Relaxed point defects in ZrTi2O6 (P1)

Each is one defect in a periodic cell, named by the atoms that it adds and removes. Nearby atoms may have rearranged, and its site needn't be the most stable one. Unless it was free, the lattice is the bulk crystal's, which may come from another functional.

Ti in place of one O atom (O95Ti33Zr16, charge +3, atomic moments summing to 0.9 μB), loosely relaxed in r2SCAN:
144
Lattice="9.4365 -5.5436 0.0237 9.449 5.5445 0.0254 0.274 0.0124 14.9991" pbc="T T T"
Zr 9.329 -5.466 0.054
Ti 7.039 -2.909 0.1
Zr 9.439 0.061 0.099
Ti 7.147 2.641 0.126
Ti 11.842 2.738 0.075
Ti 11.874 -2.956 0.156
O 10.573 -1.761 0.813
O 15.28 -1.765 0.836
O 5.826 -1.748 0.83
O 10.903 -4.448 0.89
O 15.684 1.008 0.916
O 10.935 1.122 0.924
O 10.559 3.848 0.853
O 6.252 1.043 0.986
O 8.346 -3.333 1.531
O 13.067 -3.248 1.562
O 13.181 -0.458 1.625
O 8.379 2.229 1.569
O 13.044 2.325 1.592
O 3.758 -0.43 1.699
O 8.469 -0.511 1.813
O 17.862 -0.507 1.823
Ti 9.564 -2.151 2.475
Ti 4.81 -2.1 2.473
Ti 14.334 -2.08 2.519
Ti 2.509 0.682 2.488
Ti 11.976 0.689 2.469
Ti 9.59 3.415 2.488
Ti 7.218 0.681 2.556
Ti 16.643 0.704 2.568
O 1.273 -0.513 3.203
O 10.737 -0.522 3.212
O 6.092 -3.211 3.335
O 5.992 -0.529 3.256
O 15.386 -0.511 3.256
O 10.81 -3.228 3.376
O 6.103 2.337 3.373
O 10.817 2.328 3.382
O 8.188 -4.421 4.091
O 3.787 -1.758 4.089
O 8.532 -1.79 4.107
O 13.224 -1.764 4.092
O 3.476 1.121 4.057
O 8.204 1.126 4.131
O 12.926 1.118 4.072
O 8.532 3.771 4.117
Zr 9.649 -0.059 4.892
Zr 0.19 -0.031 4.888
Zr 4.907 -0.025 4.914
Ti 11.949 -2.851 4.997
Ti 7.192 -2.832 4.971
Zr 14.311 -0.038 4.973
Ti 7.255 2.708 5.012
Ti 11.949 2.684 4.979
O 10.956 -4.384 5.85
O 6.222 1.175 5.849
O 10.944 1.164 5.836
O 15.661 1.18 5.834
O 6.028 -1.671 5.913
O 10.744 -1.7 5.917
O 15.456 -1.685 5.931
O 10.759 3.856 5.897
O 8.35 -3.17 6.603
O 13.093 -3.195 6.62
O 3.849 -0.515 6.592
O 8.614 -0.482 6.643
O 13.251 -0.528 6.64
O 18.023 -0.498 6.628
O 8.361 2.368 6.632
O 13.093 2.351 6.612
Ti 9.585 3.533 7.443
Ti 4.8 -2.011 7.468
Ti 9.534 -2.015 7.456
Ti 14.288 -2.022 7.496
Zr 2.535 0.661 7.531
Zr 7.217 0.662 7.55
Zr 11.922 0.677 7.568
Zr 16.683 0.679 7.554
O 6.072 -3.14 8.334
O 10.778 -3.17 8.362
O 1.066 -0.411 8.389
O 5.76 -0.382 8.449
O 15.189 -0.387 8.385
O 6.124 2.402 8.37
O 10.805 2.401 8.356
O 10.538 -0.463 8.525
O 3.631 -1.576 9.045
O 8.4 -1.623 9.107
O 13.128 -1.643 9.126
O 8.425 3.935 9.067
O 8.256 -4.378 9.247
O 8.261 1.135 9.321
O 3.56 1.203 9.288
O 12.975 1.186 9.259
Ti 11.877 -2.825 9.841
Ti 7.124 -2.721 9.852
Ti 7.253 2.807 9.864
Ti 11.88 2.845 9.903
Ti 14.23 -0.021 9.999
Ti 19.013 0.004 10.048
Ti 4.831 0.003 10.107
Ti 9.535 -0.032 10.068
O 5.871 -1.596 10.743
O 15.407 -1.583 10.658
O 10.585 3.914 10.778
O 10.8 -4.41 10.888
O 10.666 1.167 10.927
O 10.729 -1.739 10.997
O 15.372 1.156 10.951
O 5.868 1.276 11.092
O 7.967 -3.171 11.511
O 12.832 2.479 11.533
O 3.736 -0.368 11.633
O 13.194 -0.407 11.615
O 17.913 -0.36 11.639
O 8.468 -0.458 11.666
O 7.958 2.453 11.666
Zr 14.737 -2.376 12.364
Ti 16.615 0.755 12.376
Zr 4.908 -2.198 12.497
Ti 12.005 -1.57 12.508
Ti 2.457 0.723 12.452
Ti 7.293 0.728 12.509
Ti 11.892 1.042 12.466
Zr 9.539 3.453 12.517
Zr 9.272 -2.271 12.66
O 6.1 -0.554 13.244
O 15.56 -0.607 13.219
O 1.228 -0.38 13.291
O 10.688 -0.426 13.314
O 11.034 -3.118 13.356
O 10.943 2.393 13.528
O 15.593 2.086 13.594
O 6.168 2.007 13.711
O 8.504 -4.16 13.829
O 13.278 -1.754 13.966
O 3.606 1.152 13.959
O 8.464 1.226 13.953
O 13.088 1.187 13.984
O 3.865 -1.626 14.191
O 8.44 -1.566 14.324
O 8.508 3.954 14.26
Zr 14.506 0.043 14.892
Zr 5.067 0.101 14.921

Ti in place of one O atom (O95Ti33Zr16, charge +5, atomic moments summing to 0.6 μB), loosely relaxed in r2SCAN:
144
Lattice="9.4365 -5.5436 0.0237 9.449 5.5445 0.0254 0.274 0.0124 14.9991" pbc="T T T"
Ti 7.075 -2.899 0.102
Zr 9.438 0.062 0.126
Zr 18.749 0.071 0.118
Ti 11.878 2.762 0.132
Ti 11.88 -2.977 0.156
Ti 7.156 2.629 0.16
O 5.85 -1.75 0.823
O 10.586 -1.771 0.791
O 15.29 -1.768 0.838
O 10.913 -4.461 0.868
O 15.714 1.005 0.905
O 10.962 1.12 0.897
O 10.563 3.846 0.866
O 6.268 1.032 0.999
O 8.377 -3.362 1.515
O 13.083 -3.267 1.542
O 13.189 -0.466 1.616
O 8.409 2.194 1.565
O 13.069 2.314 1.585
O 3.765 -0.444 1.692
O 8.472 -0.531 1.807
O 17.854 -0.535 1.841
Ti 9.577 -2.168 2.476
Ti 4.835 -2.091 2.482
Ti 14.338 -2.091 2.525
Ti 2.514 0.667 2.485
Ti 11.984 0.677 2.467
Ti 9.593 3.4 2.511
Ti 7.229 0.669 2.568
Ti 16.64 0.693 2.578
O 1.279 -0.528 3.203
O 10.743 -0.537 3.192
O 6.103 -3.222 3.329
O 6.002 -0.546 3.256
O 15.385 -0.522 3.257
O 10.815 -3.25 3.374
O 6.108 2.323 3.376
O 10.819 2.304 3.384
O 3.479 1.114 4.047
O 8.192 -4.425 4.091
O 3.796 -1.767 4.082
O 8.544 -1.797 4.098
O 13.225 -1.775 4.091
O 8.207 1.122 4.138
O 12.926 1.11 4.066
O 8.539 3.762 4.129
Zr 9.667 -0.055 4.874
Zr 0.202 -0.028 4.886
Zr 4.915 -0.02 4.907
Ti 11.95 -2.866 4.996
Ti 7.193 -2.836 4.957
Zr 14.312 -0.039 4.972
Ti 7.252 2.706 5.013
Ti 11.954 2.68 4.98
O 10.945 1.162 5.842
O 15.664 1.179 5.833
O 10.969 -4.396 5.862
O 6.033 -1.674 5.91
O 10.74 -1.702 5.912
O 15.453 -1.683 5.939
O 6.223 1.175 5.858
O 10.759 3.852 5.904
O 8.346 -3.168 6.604
O 13.095 -3.212 6.623
O 3.853 -0.529 6.57
O 8.614 -0.468 6.632
O 13.245 -0.537 6.637
O 18.028 -0.491 6.63
O 13.095 2.337 6.611
O 8.352 2.373 6.645
Ti 4.803 -2.017 7.441
Ti 9.499 -1.984 7.418
Ti 9.567 3.546 7.429
Ti 14.269 -2.022 7.476
Zr 2.556 0.629 7.536
Zr 7.212 0.671 7.557
Zr 11.917 0.667 7.57
Zr 16.679 0.68 7.553
O 10.775 -3.165 8.328
O 6.067 -3.139 8.331
O 1.064 -0.408 8.408
O 15.172 -0.372 8.4
O 6.106 2.408 8.371
O 10.789 2.401 8.358
O 10.531 -0.46 8.547
O 5.747 -0.371 8.45
O 3.608 -1.549 9.018
O 8.387 -1.594 9.099
O 13.094 -1.625 9.119
O 8.405 3.959 9.075
O 8.259 -4.361 9.246
O 3.527 1.229 9.322
O 8.246 1.162 9.349
O 12.951 1.201 9.272
Ti 11.805 -2.809 9.762
Ti 7.115 -2.7 9.828
Ti 7.208 2.841 9.848
Ti 11.839 2.885 9.857
Ti 14.209 -0.016 9.979
Ti 19.005 0.018 10.045
Ti 4.825 -0.004 10.103
Ti 9.516 -0.005 10.064
O 5.864 -1.594 10.745
O 15.34 -1.586 10.669
O 10.576 3.923 10.8
O 10.806 -4.391 10.917
O 10.756 -1.754 11.016
O 15.338 1.142 10.969
O 10.636 1.205 10.973
O 5.825 1.254 11.117
O 7.943 -3.175 11.495
O 12.844 2.487 11.515
O 3.712 -0.399 11.627
O 13.108 -0.384 11.64
O 17.904 -0.363 11.639
O 8.489 -0.47 11.672
O 7.844 2.493 11.698
Zr 14.816 -2.368 12.435
Ti 16.606 0.766 12.368
Zr 4.945 -2.197 12.516
Ti 12.005 -1.518 12.545
Ti 2.419 0.622 12.482
Ti 7.295 0.705 12.513
Ti 11.879 1.242 12.471
Zr 9.459 3.45 12.507
Zr 9.275 -2.316 12.623
O 15.575 -0.608 13.236
O 11.099 -3.109 13.291
O 6.117 -0.573 13.254
O 1.217 -0.419 13.316
O 10.8 -0.376 13.303
O 10.94 2.426 13.52
O 6.17 -3.463 13.577
O 8.54 -4.158 13.807
O 6.18 1.96 13.752
O 3.612 1.14 13.915
O 8.504 1.23 13.925
O 13.106 1.224 13.945
O 13.306 -1.763 13.952
O 3.868 -1.617 14.186
O 8.493 -1.569 14.295
O 8.5 3.952 14.27
Zr 5.072 0.107 14.929
Zr 14.513 0.065 14.91
